Relaxed point defects in Cs3SbS4 (Pnma)

Each is one defect in a periodic cell, named by the atoms that it adds and removes. Nearby atoms may have rearranged, and its site needn't be the most stable one. Unless it was free, the lattice is the bulk crystal's, which may come from another functional.

S in place of one Cs atom (Cs23S33Sb8, charge -3), loosely relaxed in r2SCAN+rVV10:
64
Lattice="9.8855 0 9.983 -9.8855 0 9.983 9.8855 -11.5907 0" pbc="T T T"
Cs -0.55 -0.434 1.932
S 2.049 -2.719 2.466
Cs 4.545 -5.301 3.035
Cs 8.481 -8.745 3.99
S 5.043 -8.697 4.163
S 1.731 -6.773 4.559
S 11.43 -10.703 4.655
Sb 12.533 -8.717 5.244
S 8.306 -4.735 5.294
S -1.6 -1.027 5.273
Sb 2.95 -8.692 5.425
S 5.041 -2.875 5.843
Cs 1.519 -3.044 5.859
Cs 15.233 -11.037 7.025
Cs 5.431 -11.055 7.086
Cs 5.438 -6.327 7.067
S 7.966 -8.697 7.383
S 12.686 -8.69 7.582
Cs 10.252 -11.194 7.945
Cs 10.251 -6.191 7.924
Cs 0.581 -6.426 8.027
S 3.152 -8.712 8.496
S 3.367 -4.53 9.135
S -6.508 -1.276 9.15
Cs -3.509 -3.214 9.156
S -0.013 -2.907 9.245
S 9.874 -2.889 9.238
Cs 6.377 -2.607 9.162
Sb 7.807 -8.682 9.733
S 13.059 -5.06 9.696
S 3.185 -0.755 9.7
Sb -2.219 -8.675 9.977
Sb 12.054 -3 10.124
Sb 2.169 -2.808 10.129
S -3.588 -6.681 10.335
S 6.849 -6.644 10.328
S 6.834 -10.702 10.352
S 16.212 -10.685 10.36
S 2.809 -8.773 10.613
S 9.946 -8.687 10.708
S 0.71 -8.701 10.794
Cs 13.373 -8.695 11
Cs -0.579 -5.377 11.933
Cs 9.584 -5.36 12.106
Cs -0.298 -0.439 12.096
Cs 4.155 -5.916 12.324
Cs 4.217 -11.557 12.39
S 6.836 -3.177 12.46
S 2.051 -3.096 12.45
S -3.035 -2.642 12.457
Cs 4.551 -0.495 13.017
Cs 8.572 -8.7 14.234
S 4.834 -8.703 14.357
S 11.626 -10.619 14.549
S 1.512 -6.76 14.614
Sb 7.128 -3.014 14.775
Sb -2.75 -2.763 14.776
S 8.323 -4.879 15.521
S -1.578 -0.875 15.504
S 5.036 -2.917 15.831
Cs 1.517 -2.704 15.84
Cs 5.341 -6.345 16.979
S 7.848 -8.691 17.536
Cs 10.465 -10.964 18.03

S in place of one Cs atom (Cs23S33Sb8, charge +2, atomic moments summing to 0.6 μB), loosely relaxed in r2SCAN+rVV10:
64
Lattice="9.8855 0 9.983 -9.8855 0 9.983 9.8855 -11.5907 0" pbc="T T T"
S 6.328 -8.463 1.598
S 0.931 -1.67 2.188
Cs 4.732 -5.428 3.103
Cs 8.741 -9.152 4.153
S 4.879 -8.646 4.295
S 1.57 -6.714 4.466
S 11.781 -10.702 4.804
Sb 2.711 -8.635 5.182
S 8.276 -4.69 5.45
S 4.953 -2.856 5.573
S -1.571 -0.909 5.67
Cs 1.524 -2.745 5.85
Cs 5.265 -11.033 6.891
Cs 5.387 -6.284 6.948
Cs 15.203 -11.161 6.952
S 7.845 -8.727 7.391
S 2.854 -8.611 7.515
S 12.948 -8.527 7.677
Cs 10.275 -6.288 7.87
Cs 0.428 -6.234 7.909
Cs 10.454 -11.009 8.076
S 9.784 -2.909 8.756
Cs 6.345 -3.102 8.891
Cs -3.301 -2.433 9.034
S 0.121 -2.884 9.186
S -6.58 -1.048 9.413
S 3.45 -1.019 9.389
S 3.327 -4.914 9.535
Sb 7.545 -8.694 9.706
Sb 11.691 -2.69 10.023
Sb -1.914 -9.095 10.11
Sb 2.283 -2.912 10.116
S 8.013 -0.072 10.155
S 6.405 -10.647 10.311
S 6.47 -6.707 10.31
S 12.7 -4.761 10.347
S 9.627 -8.705 10.78
S 0.191 -8.488 10.783
Cs 3.536 -8.644 10.917
Cs 12.862 -8.435 11.112
Cs 9.427 -5.351 11.908
S 8.744 -1.063 11.907
Cs -0.454 -0.473 11.934
Cs -0.363 -5.284 12.143
S -2.93 -2.912 12.335
S 2.163 -2.784 12.445
S 7.214 -2.623 12.421
Cs 4.632 -0.209 12.663
Cs 4.548 -5.297 12.91
Cs -5.388 -0.408 12.866
Cs 8.446 -8.795 14.213
S 5.018 -8.569 14.346
S 11.566 -10.601 14.411
S 1.678 -6.787 14.561
Sb -2.747 -2.805 14.675
Sb 7.242 -2.795 14.911
Sb 2.873 -8.648 15.318
S 8.317 -4.808 15.286
S -1.687 -0.807 15.252
S 5.017 -2.843 15.562
Cs 1.442 -2.732 15.63
Cs 5.409 -6.115 17.138
Cs 10.423 -11.075 17.725
S 7.657 -8.75 17.823

S in place of one Cs atom (Cs23S33Sb8, charge -2, atomic moments summing to 0.6 μB), loosely relaxed in r2SCAN+rVV10:
64
Lattice="9.8855 0 9.983 -9.8855 0 9.983 9.8855 -11.5907 0" pbc="T T T"
Cs -0.558 -0.465 1.966
S 2.047 -2.749 2.478
Cs 4.534 -5.316 3.019
Cs 8.445 -8.707 4.032
S 5.004 -8.69 4.155
S 11.431 -10.673 4.611
S 1.712 -6.78 4.553
Sb 12.54 -8.698 5.223
S 8.274 -4.753 5.347
S -1.633 -1.012 5.288
Sb 2.916 -8.696 5.403
S 5.014 -2.868 5.797
Cs 1.496 -2.974 5.858
Cs 15.215 -11.06 6.998
Cs 5.431 -6.308 7.034
Cs 5.43 -11.069 7.063
S 7.948 -8.691 7.38
S 12.701 -8.686 7.56
Cs 10.264 -11.173 7.932
Cs 0.508 -6.349 7.947
Cs 10.268 -6.197 7.94
S 3.176 -8.662 8.672
Cs -3.494 -3.149 9.134
Cs 6.387 -2.693 9.127
S 3.337 -4.594 9.161
S -0.01 -2.892 9.242
S 9.916 -2.868 9.226
S -6.479 -1.197 9.243
Sb 7.79 -8.67 9.729
S 13.109 -5.019 9.663
S 3.213 -0.788 9.653
Sb -2.202 -8.779 9.906
Sb 12.088 -2.971 10.133
Sb 2.176 -2.823 10.116
S 16.224 -10.73 10.34
S 6.836 -6.624 10.302
S 6.772 -10.664 10.363
S -3.444 -6.759 10.381
S 2.713 -8.975 10.649
S 9.935 -8.687 10.693
S 0.759 -8.49 10.92
Cs 13.369 -8.7 10.965
Cs -0.573 -5.278 11.993
Cs 9.573 -5.354 12.09
Cs -0.314 -0.434 12.075
Cs 4.195 -5.863 12.365
S 2.069 -3.064 12.444
S 6.837 -3.146 12.449
S -3.006 -2.691 12.456
Cs -5.553 -0.107 12.561
Cs 4.521 -0.507 13.013
Cs 8.537 -8.712 14.161
S 4.838 -8.69 14.33
S 11.603 -10.637 14.583
S 1.521 -6.737 14.605
Sb 7.109 -3.004 14.768
Sb -2.752 -2.777 14.782
S 8.314 -4.87 15.494
S -1.581 -0.882 15.489
S 5.015 -2.928 15.821
Cs 1.512 -2.774 15.827
Cs 5.361 -6.346 16.994
S 7.868 -8.736 17.49
Cs 10.478 -10.981 17.994

S in place of one Sb atom (Cs24S33Sb7, charge +1), relaxed in r2SCAN+rVV10:
64
Lattice="9.8855 0 9.983 -9.8855 0 9.983 9.8855 -11.5907 0" pbc="T T T"
Cs -0.463 -0.449 1.995
S 2.005 -2.862 2.55
Cs 4.478 -5.325 2.963
Cs 8.312 -8.7 4.094
S 4.844 -8.693 4.196
S 1.572 -6.752 4.564
S 11.593 -10.351 4.657
Sb 7.214 -2.917 4.776
Sb 2.712 -8.695 5.191
S 12.572 -8.698 5.214
S 8.38 -4.855 5.395
S -1.514 -0.932 5.39
S 5.065 -2.932 5.739
Cs 1.527 -3.045 5.913
Cs 15.275 -11.169 7.007
Cs 5.415 -11.121 7.02
Cs 5.418 -6.266 7.017
S 12.754 -8.695 7.215
S 2.961 -8.692 7.519
S 7.886 -8.697 7.458
Cs 10.302 -11.164 7.978
Cs 0.442 -6.293 7.968
Cs 10.301 -6.226 7.974
Cs -3.454 -2.892 9.103
Cs 6.431 -2.909 9.103
S 0.075 -2.914 9.237
S 9.962 -2.882 9.236
S 3.359 -4.849 9.554
S 13.222 -4.849 9.559
S -6.523 -0.951 9.554
S 3.341 -0.952 9.561
Sb 7.666 -8.694 9.791
Sb 2.224 -2.909 10.197
Sb 12.11 -2.888 10.197
S 16.389 -10.636 10.389
S -3.378 -6.744 10.384
S 6.534 -10.626 10.46
S 6.54 -6.758 10.459
S -0.106 -8.696 10.734
S 9.835 -8.695 10.712
Cs 3.43 -8.691 10.841
Cs 13.35 -8.691 10.818
Cs -0.462 -5.349 11.982
Cs 9.448 -5.319 12.008
Cs -0.438 -0.479 12.006
S -2.919 -2.915 12.431
S 6.967 -2.884 12.432
S 2.006 -2.932 12.534
Cs 4.479 -0.472 12.942
Cs 4.505 -5.307 12.955
Cs -5.379 -0.489 12.953
Cs 8.455 -8.698 14.077
S 4.525 -8.697 14.365
S 11.463 -10.641 14.55
S 1.7 -7.052 14.635
Sb 7.212 -2.876 14.759
S 8.303 -4.842 15.399
S -1.59 -0.945 15.396
S 5.063 -2.863 15.723
Cs 1.526 -2.747 15.895
Cs 5.392 -6.218 16.987
S 7.84 -8.697 17.402
Cs 10.331 -11.094 17.951
Sb 7.635 -8.692 19.739

Cs in place of one S atom (Cs25S31Sb8, charge +1), relaxed in r2SCAN+rVV10:
64
Lattice="9.8855 0 9.983 -9.8855 0 9.983 9.8855 -11.5907 0" pbc="T T T"
Sb 2.252 -2.806 0.277
Cs -0.531 -0.392 2.056
S 2.071 -2.653 2.632
Cs 4.442 -5.305 3.021
Cs 8.222 -8.214 4.084
S 4.829 -8.713 4.155
S 1.511 -6.893 4.529
Sb 7.13 -2.852 4.793
Sb 2.712 -8.79 5.172
S 8.217 -4.767 5.546
S -1.264 -1.193 5.495
Cs 2.285 -0.439 5.492
S 4.942 -2.772 5.69
Cs 1.406 -3.832 5.931
Cs 5.543 -11.109 6.954
Cs 5.339 -6.235 6.973
Cs 15.416 -10.979 7.075
S 12.45 -9.031 7.244
S 7.926 -8.542 7.394
S 2.991 -8.75 7.496
Cs 10.407 -6.196 7.99
Cs 0.434 -6.467 8.165
Cs 9.897 -11.214 8.361
Cs -3.471 -3.188 9.053
Cs 6.429 -2.895 9.05
S 0.017 -3.038 9.209
S 3.211 -0.971 9.236
S 9.985 -2.802 9.319
S 3.35 -4.858 9.471
S -6.443 -0.96 9.476
Sb 7.701 -8.526 9.729
S 13.187 -4.834 9.743
Sb -2.237 -8.661 9.855
Sb 2.201 -2.911 10.068
S 6.631 -10.531 10.286
S 16.4 -10.617 10.433
S 6.559 -6.598 10.354
S -3.339 -6.716 10.52
Cs 13.302 -8.662 10.681
S -0.086 -8.701 10.843
Cs 3.556 -8.595 10.773
S 9.801 -8.574 10.785
Cs 9.509 -5.256 11.997
Cs -0.304 -5.255 12.099
Cs -0.449 -0.448 12.084
S -2.869 -2.969 12.438
S 2.098 -2.799 12.399
S 7.025 -2.849 12.441
Cs -5.07 -0.424 12.66
Cs 4.585 -5.294 12.922
Cs 4.497 -0.444 12.863
Cs 8.259 -8.634 14.084
S 4.655 -8.801 14.161
S 11.478 -10.745 14.568
S 1.848 -6.224 14.774
Sb 7.24 -2.971 14.768
Sb 2.339 -8.547 14.86
S 8.097 -5.061 15.38
S -1.626 -0.901 15.385
S 5.106 -2.79 15.715
Cs 1.526 -2.829 15.84
Cs 5.045 -6.408 16.919
S 7.857 -8.623 17.503
Cs 10.343 -11.105 17.958

Cs in place of one S atom (Cs25S31Sb8, charge +3), loosely relaxed in r2SCAN+rVV10:
64
Lattice="9.8855 0 9.983 -9.8855 0 9.983 9.8855 -11.5907 0" pbc="T T T"
Sb 2.3 -2.664 0.282
Cs -0.863 -0.645 1.727
S 2.047 -2.505 2.635
Cs 4.369 -5.318 3.005
Cs 7.976 -8.303 3.965
S 4.721 -8.712 4.092
Cs 11.322 -10.958 4.316
S 1.481 -6.746 4.604
Sb 2.609 -8.727 5.109
S -1.387 -1.007 5.339
S 8.368 -5.154 5.706
S 5.258 -3.135 5.764
Cs 1.656 -3.373 6.014
Cs 15.248 -11.126 6.944
Cs 5.534 -11.038 6.851
Cs 5.355 -6.448 7.071
S 12.31 -8.843 7.195
S 2.918 -8.794 7.423
S 8.1 -8.621 7.397
Cs 0.443 -6.436 7.988
Cs 10.102 -11.326 8.259
Cs 10.363 -6.142 8.481
Cs 6.434 -2.976 9.125
S 0.08 -3.028 9.207
Cs -3.392 -2.625 9.154
S 10.063 -2.791 9.258
S 3.334 -0.997 9.443
S 3.349 -4.897 9.455
S -6.448 -0.76 9.548
Sb 7.8 -8.686 9.73
S 13.342 -4.627 9.73
Sb 2.244 -2.948 10.135
S 6.663 -10.674 10.226
S 16.211 -10.708 10.3
S 6.679 -6.753 10.404
Cs 3.625 -8.741 10.549
S -3.271 -6.863 10.645
Cs 13.323 -8.709 10.743
S -0.107 -8.948 10.83
S 9.865 -8.755 10.838
Cs -0.178 -5.494 11.708
Cs -0.385 -0.55 12.019
Cs 9.558 -5.225 12.087
S -2.66 -3.265 12.452
S 2.059 -2.978 12.469
S 6.893 -3.022 12.474
Cs 4.539 -5.335 12.79
Cs -4.876 -0.608 12.781
Cs 4.422 -0.51 12.927
S 4.113 -8.761 13.992
Cs 8.316 -8.567 14.056
S 11.33 -10.646 14.483
Sb -2.517 -3.045 14.751
Sb 7.272 -2.955 14.784
S 0.421 -5.621 15.119
Sb 2.75 -7.422 15.39
S 8.378 -4.908 15.413
S -1.48 -1.075 15.375
S 5.179 -2.869 15.821
Cs 1.801 -2.52 15.961
Cs 5.67 -6.032 17.379
S 7.805 -8.72 17.487
Cs 10.319 -11.079 17.924
Sb 7.614 -8.815 19.827

Cs in place of one S atom (Cs25S31Sb8, charge -1), loosely relaxed in r2SCAN+rVV10:
64
Lattice="9.8855 0 9.983 -9.8855 0 9.983 9.8855 -11.5907 0" pbc="T T T"
Sb 2.281 -2.869 0.257
Cs -0.523 -0.474 1.959
S 2.112 -2.713 2.604
Cs 4.523 -5.309 3.044
Cs 8.315 -8.774 4.118
S 4.851 -8.714 4.145
S 1.611 -6.802 4.583
Sb 2.744 -8.756 5.18
S -0.864 -0.255 5.234
Cs 2.364 -0.387 5.474
S 8.235 -4.741 5.59
Cs 0.779 -3.61 5.746
S 4.984 -2.754 5.678
Cs 5.734 -11.173 6.858
Cs 5.301 -6.187 6.948
Cs 15.42 -11.024 7.134
S 12.515 -8.991 7.318
S 7.905 -8.425 7.427
S 3.052 -8.801 7.503
Cs 0.443 -6.439 8.005
Cs 10.442 -6.198 7.995
Cs 9.915 -11.156 8.324
Cs -3.511 -3.234 8.964
S -0.035 -3.07 9.216
Cs 6.408 -2.941 9.179
S 10.03 -2.874 9.262
S 3.205 -1.029 9.291
S 3.314 -4.911 9.537
S -6.415 -1.022 9.453
Sb 7.669 -8.459 9.743
Sb -2.213 -8.672 9.844
S 13.222 -4.907 9.772
Sb 2.15 -2.961 10.088
S 6.598 -10.468 10.29
S 6.497 -6.55 10.37
S 16.376 -10.574 10.5
S -3.31 -6.704 10.452
Cs 13.295 -8.655 10.726
S -0.043 -8.702 10.782
Cs 3.543 -8.493 10.821
S 9.765 -8.506 10.811
Cs -0.444 -0.411 12.03
Cs 9.405 -5.213 12.058
Cs -0.343 -5.4 12.221
S -2.802 -2.971 12.432
S 2.001 -2.834 12.412
S 6.984 -2.808 12.521
Cs -5.058 -0.462 12.625
Cs 4.493 -0.523 12.921
Cs 4.671 -5.262 13.032
Cs 8.245 -8.64 14.1
S 4.631 -8.903 14.184
S 11.44 -10.66 14.54
S 1.929 -6.195 14.835
Sb -2.715 -2.834 14.778
Sb 2.33 -8.538 14.927
Sb 7.244 -2.976 14.948
S 7.808 -5.419 15.173
S -1.605 -0.854 15.344
S 4.907 -2.869 15.701
Cs 1.518 -2.827 15.829
Cs 5.06 -6.421 16.916
S 7.901 -8.713 17.503
Cs 10.402 -11.141 17.955

Cs in place of one S atom (Cs25S31Sb8, charge +2, atomic moments summing to 0.6 μB), loosely relaxed in r2SCAN+rVV10:
64
Lattice="9.8855 0 9.983 -9.8855 0 9.983 9.8855 -11.5907 0" pbc="T T T"
Sb 2.249 -2.807 0.267
Cs -0.563 -0.423 2.031
S 2.076 -2.65 2.623
Cs 4.438 -5.294 3.023
Cs 8.097 -8.163 4.022
S 4.811 -8.732 4.152
S 1.518 -6.884 4.511
Sb 7.143 -2.854 4.795
Sb 2.694 -8.792 5.161
S 8.235 -4.771 5.543
S -1.249 -1.219 5.482
Cs 2.282 -0.486 5.483
S 4.949 -2.781 5.683
Cs 1.38 -3.842 5.929
Cs 5.537 -11.112 6.941
Cs 5.335 -6.241 6.963
Cs 15.479 -11.043 7.145
S 12.437 -9.025 7.304
S 7.947 -8.548 7.372
S 2.987 -8.758 7.477
Cs 10.336 -6.127 8.043
Cs 0.444 -6.487 8.156
Cs 9.853 -11.287 8.343
Cs -3.466 -3.104 9.072
Cs 6.432 -2.933 9.061
S 0.008 -3.079 9.209
S 3.189 -0.967 9.225
S 9.978 -2.797 9.317
S 3.355 -4.859 9.463
S -6.453 -0.961 9.454
Sb 7.714 -8.53 9.707
S 13.179 -4.841 9.736
Sb -2.249 -8.665 9.859
Sb 2.194 -2.919 10.058
S 6.645 -10.53 10.284
S 6.563 -6.61 10.343
S 16.378 -10.605 10.46
S -3.345 -6.713 10.524
Cs 3.573 -8.605 10.695
S 9.819 -8.582 10.749
Cs 13.298 -8.635 10.798
S -0.097 -8.696 10.851
Cs -0.344 -5.251 12.038
Cs 9.506 -5.252 12.01
Cs -0.432 -0.462 12.089
S -2.857 -2.976 12.441
S 7.015 -2.857 12.443
S 2.086 -2.824 12.395
Cs -5.051 -0.473 12.602
Cs 4.599 -5.253 12.874
Cs 4.485 -0.464 12.862
S 4.63 -8.839 14.149
Cs 8.368 -8.657 14.088
S 11.457 -10.749 14.568
S 1.802 -6.214 14.743
Sb 7.241 -2.986 14.767
Sb 2.483 -8.41 15.023
S 8.091 -5.089 15.362
S -1.626 -0.892 15.381
S 5.103 -2.808 15.716
Cs 1.524 -2.728 15.857
Cs 5.187 -6.312 17.033
S 7.841 -8.621 17.503
Cs 10.333 -11.09 17.971

Sb in place of one S atom (Cs24S31Sb9, charge -1), loosely relaxed in r2SCAN+rVV10:
64
Lattice="9.8855 0 9.983 -9.8855 0 9.983 9.8855 -11.5907 0" pbc="T T T"
Sb 2.239 -2.839 0.217
Cs -0.716 -0.515 1.661
S 2.019 -2.707 2.547
Cs 4.475 -5.294 2.988
Cs 8.414 -8.568 4.079
Sb 11.588 -11.157 4.248
S 4.88 -8.686 4.26
S 1.627 -6.693 4.588
Sb 7.206 -2.993 4.808
S -0.465 -0.163 5.03
Sb 2.721 -8.664 5.198
Sb 12.473 -8.69 5.298
S 8.315 -4.925 5.484
S 5.038 -2.972 5.719
Cs 1.437 -3.09 5.921
Cs 5.519 -11.161 6.94
Cs 15.168 -11.181 6.97
Cs 5.39 -6.281 7.063
S 2.951 -8.721 7.526
S 7.934 -8.648 7.455
S 12.819 -8.62 7.65
Cs 0.339 -6.305 7.936
Cs 10.348 -6.242 8.064
Cs 10.409 -11.085 8.189
Cs -3.503 -3.059 9.071
Cs 6.383 -2.97 9.174
S 9.992 -2.892 9.182
S 0.028 -2.906 9.263
S -6.484 -0.945 9.476
S 3.253 -4.929 9.584
S 3.384 -1.043 9.589
S 13.204 -4.85 9.679
Sb 7.671 -8.651 9.777
Sb 2.184 -2.946 10.214
S 6.577 -10.643 10.321
S 16.184 -10.549 10.363
S -3.36 -6.679 10.374
S 6.514 -6.735 10.439
S -0.182 -8.749 10.661
S 9.778 -8.632 10.822
Cs 3.406 -8.738 10.897
Cs 13.285 -8.586 10.951
Cs -0.362 -5.425 12.005
Cs 9.403 -5.192 12.067
Cs -0.475 -0.445 12.051
S -2.801 -3.053 12.444
S 1.945 -2.906 12.538
S 6.876 -2.88 12.521
Cs -5.041 -0.544 12.837
Cs 4.531 -5.295 13.047
Cs 4.425 -0.5 12.975
Cs 8.305 -8.467 14.083
S 4.753 -8.746 14.261
S 11.424 -10.551 14.49
S 1.615 -6.604 14.714
Sb 7.198 -2.774 14.93
S 8.151 -4.964 15.375
S -1.609 -1.006 15.396
S 4.892 -2.931 15.754
Cs 1.486 -2.987 15.875
Cs 5.303 -6.246 16.955
S 7.794 -8.762 17.379
Cs 10.352 -11.128 17.84
Sb 7.546 -8.68 19.702

Sb in place of one Cs atom (Cs23S32Sb9, charge +4), loosely relaxed in r2SCAN+rVV10:
64
Lattice="9.8855 0 9.983 -9.8855 0 9.983 9.8855 -11.5907 0" pbc="T T T"
Sb 7.852 -9.453 0.225
Sb 1.946 -2.347 0.304
S 9.897 -10.285 1.318
S 6.848 -7.736 1.338
S 1.176 -1.99 2.586
Cs 4.417 -5.343 2.907
S 4.837 -8.579 4.203
Cs 8.63 -8.533 4.295
S -1.447 -0.597 4.299
S 1.52 -6.609 4.576
S 11.679 -10.504 4.695
Sb 7.13 -2.935 4.69
Sb 2.683 -8.567 5.135
S -1.149 -4.562 5.19
S 8.263 -4.843 5.416
S 4.944 -2.93 5.551
Cs 1.709 -2.677 6.077
Cs 5.309 -10.934 6.894
Cs 5.355 -6.314 6.947
Cs 15.235 -11.17 6.981
S 7.827 -8.761 7.438
S 2.828 -8.623 7.486
S 12.982 -8.461 7.651
Cs 10.224 -6.346 7.895
Cs 0.398 -6.193 7.911
Cs 10.445 -10.982 7.974
Cs 6.202 -3.171 8.783
S 0.018 -2.82 9.219
Cs -3.485 -2.454 9.162
S 3.205 -4.879 9.529
S 3.378 -0.986 9.516
S 9.512 -2.128 9.554
S -6.571 -0.639 9.632
Sb 7.595 -8.709 9.765
S 12.625 -4.441 9.779
Sb 2.173 -2.886 10.179
S 6.386 -10.615 10.376
S 6.582 -6.694 10.375
S 6.82 -0.028 10.618
S 9.742 -8.769 10.718
Cs 3.458 -8.61 10.918
Cs 13.131 -9.015 11.002
Sb 8.874 -0.99 11.744
Cs 9.662 -5.457 11.82
Cs -0.419 -5.301 12.028
Cs -0.544 -0.487 11.98
S 7.255 -2.952 12.104
S -2.977 -2.992 12.345
S 1.997 -2.867 12.512
Cs 4.538 -5.28 12.859
Cs 4.414 -0.494 13.033
Cs -5.296 -0.304 13.049
Cs 8.439 -8.744 14.074
S 11.502 -10.486 14.299
S 5.043 -8.517 14.345
Sb 7.424 -2.809 14.51
S 1.74 -6.622 14.566
Sb 2.887 -8.534 15.29
S -1.663 -0.981 15.331
S 5.383 -2.768 15.592
Cs 1.406 -3.07 15.749
Cs 5.704 -6.253 17.125
Cs 10.53 -11.163 17.491
S 7.991 -8.981 17.947

Sb in place of one Cs atom (Cs23S32Sb9, charge +2), loosely relaxed in r2SCAN+rVV10:
64
Lattice="9.8855 0 9.983 -9.8855 0 9.983 9.8855 -11.5907 0" pbc="T T T"
Sb 2.008 -2.434 0.417
S 6.509 -7.254 0.79
Sb -0.854 -0.886 1.962
S 1.439 -2.271 2.715
Cs 4.404 -5.335 2.931
Cs 8.5 -8.784 4.085
S 4.896 -8.657 4.177
S 11.593 -10.572 4.637
S 1.563 -6.73 4.596
Sb 7.161 -2.896 4.76
S -1.234 -0.845 5.054
Sb 2.762 -8.663 5.16
S 8.348 -4.769 5.48
S 4.984 -2.942 5.649
Cs 1.653 -3.018 6.108
Cs 5.451 -11.015 6.913
Cs 5.439 -6.296 6.963
Cs 15.175 -11.181 7.052
S 7.906 -8.727 7.427
S 2.992 -8.671 7.494
S 12.863 -8.571 7.627
Cs 10.265 -6.312 7.907
Cs 10.396 -11.113 7.952
Cs 0.398 -6.39 8.018
Cs 6.249 -3.034 8.957
Cs -3.537 -2.622 9.205
S -0.011 -2.965 9.276
S 3.266 -4.911 9.549
S 3.301 -1.037 9.572
S 9.593 -2.119 9.697
S -6.549 -0.711 9.655
Sb 7.661 -8.712 9.757
S 12.693 -4.504 9.75
Sb -2.117 -9.023 9.938
Sb 2.149 -2.972 10.218
S 6.488 -10.646 10.362
S 6.602 -6.72 10.387
S 16.79 -11.182 10.576
S 9.794 -8.753 10.739
S 0.044 -9.016 10.799
Cs 13.228 -9.026 10.945
Cs 3.497 -8.658 10.922
Cs 9.605 -5.412 11.903
Cs -0.482 -0.505 11.996
Cs -0.471 -5.445 12.051
S 7.315 -2.707 12.313
S -2.955 -2.973 12.417
S 1.995 -2.973 12.553
Cs 4.593 -5.311 12.947
Cs 4.47 -0.536 12.952
Cs -5.317 -0.35 13.068
Cs 8.42 -8.763 14.13
S 11.546 -10.608 14.437
S 4.961 -8.581 14.353
S 1.673 -6.661 14.584
Sb 7.436 -2.823 14.759
Sb 2.787 -8.603 15.264
S 8.478 -4.818 15.252
S -1.671 -0.907 15.369
S 5.273 -2.819 15.628
Cs 1.446 -2.853 15.835
Cs 5.505 -6.239 17.229
S 7.761 -8.855 17.596
Cs 10.421 -10.991 17.74

Sb in place of one Cs atom (Cs23S32Sb9, charge +3, atomic moments summing to 0.7 μB), relaxed in r2SCAN+rVV10:
64
Lattice="9.8855 0 9.983 -9.8855 0 9.983 9.8855 -11.5907 0" pbc="T T T"
Sb 1.978 -2.386 0.297
S 6.827 -7.612 1.166
S 1.308 -2.052 2.576
Cs 4.423 -5.357 2.905
S 4.864 -8.613 4.192
Cs 8.565 -8.606 4.216
S 1.563 -6.648 4.579
S -1.389 -0.699 4.584
S 11.669 -10.502 4.681
Sb 7.138 -2.939 4.705
Sb 2.714 -8.613 5.139
S 8.293 -4.834 5.428
S 4.952 -2.942 5.57
Cs 1.639 -2.739 6.009
Cs 5.408 -10.964 6.887
Cs 5.36 -6.313 6.945
Cs 15.223 -11.16 6.978
S 7.868 -8.697 7.448
S 2.882 -8.667 7.484
S 12.958 -8.459 7.653
Cs 10.242 -6.279 7.938
Cs 0.426 -6.231 7.909
Cs 10.416 -10.992 7.957
Cs 6.213 -3.147 8.831
S -0.001 -2.865 9.213
Cs -3.528 -2.519 9.168
S 9.567 -2.249 9.518
S 3.336 -1.011 9.5
S 3.212 -4.904 9.564
S -6.567 -0.662 9.582
Sb 7.617 -8.672 9.778
S 12.725 -4.468 9.757
Sb 17.73 -9.382 10.093
Sb 2.151 -2.913 10.18
S 6.419 -10.595 10.366
S 6.573 -6.67 10.385
S 16.663 -11.505 10.477
S 9.757 -8.728 10.748
Cs 3.457 -8.618 10.912
Cs 13.185 -9 10.969
S 0.024 -10.065 11.135
Sb 8.887 -0.957 11.733
Cs 9.634 -5.4 11.87
Cs -0.401 -5.34 12.035
Cs -0.547 -0.48 11.975
S 7.165 -2.912 12.167
S -2.966 -3.014 12.356
S 1.969 -2.868 12.514
Cs 4.528 -5.277 12.91
Cs 4.443 -0.507 12.986
Cs -5.314 -0.32 13.02
Cs 8.451 -8.72 14.14
S 11.518 -10.533 14.33
S 5.021 -8.505 14.362
S 1.702 -6.615 14.596
Sb 7.381 -2.807 14.572
S 8.585 -4.651 15.234
Sb 2.862 -8.529 15.292
S -1.668 -0.971 15.327
S 5.302 -2.779 15.611
Cs 1.454 -3.018 15.783
Cs 5.658 -6.223 17.235
Cs 10.478 -11.151 17.563
S 7.966 -8.909 17.815

Sb in place of one Cs atom (Cs23S32Sb9, charge +1, atomic moments summing to 0.7 μB), loosely relaxed in r2SCAN+rVV10:
64
Lattice="9.8855 0 9.983 -9.8855 0 9.983 9.8855 -11.5907 0" pbc="T T T"
Sb 2.064 -2.691 0.269
S 6.453 -6.869 0.625
Sb -0.793 -1.169 2.124
S 1.416 -2.491 2.603
Cs 4.493 -5.374 3.069
Cs 8.486 -8.913 4.001
S 4.905 -8.72 4.269
S 11.566 -10.614 4.623
S 1.604 -6.792 4.622
S -1.294 -1.016 4.694
Sb 7.101 -2.797 4.793
Sb 2.761 -8.728 5.243
S 8.257 -4.674 5.549
S 4.894 -2.849 5.622
Cs 1.542 -3.015 6.042
Cs 5.431 -11.075 7.026
Cs 5.433 -6.295 7.037
Cs 15.193 -11.055 7.107
S 7.924 -8.731 7.426
S 2.987 -8.694 7.574
S 12.796 -8.57 7.601
Cs 10.392 -11.136 7.915
Cs 10.27 -6.205 7.928
Cs 0.463 -6.295 8.027
Cs 6.356 -2.856 8.767
Cs -3.531 -2.869 9.236
S 0.055 -2.888 9.305
S 9.806 -2.61 9.32
S 3.37 -4.803 9.528
S 3.342 -0.93 9.614
S -6.537 -0.858 9.675
Sb 7.684 -8.759 9.761
Sb -2.178 -8.718 9.914
S 12.977 -4.735 9.872
Sb 2.224 -2.892 10.228
S 6.527 -10.696 10.38
S 6.598 -6.793 10.411
S 16.702 -10.788 10.608
S 9.832 -8.809 10.722
S 0.002 -8.564 10.754
Cs 13.353 -8.935 10.942
Cs 3.469 -8.718 10.939
Cs 9.616 -5.539 11.942
S 7.399 -2.868 11.895
Cs -0.448 -0.485 12.048
Cs -0.495 -5.308 12.127
S -2.965 -2.874 12.453
S 2.059 -2.92 12.564
Cs 4.554 -5.321 12.916
Cs 4.616 -0.557 12.987
Cs -5.393 -0.366 13.027
Cs 8.427 -8.764 14.185
S 4.917 -8.603 14.325
S 1.627 -6.7 14.542
S 11.549 -10.692 14.589
Sb 7.17 -3.068 14.61
Sb 2.742 -8.63 15.24
S 8.432 -4.885 15.4
S -1.744 -0.81 15.43
S 5.16 -2.773 15.901
Cs 1.432 -2.662 15.87
Cs 5.413 -6.188 17.144
S 7.78 -8.686 17.555
Cs 10.309 -10.985 18.042
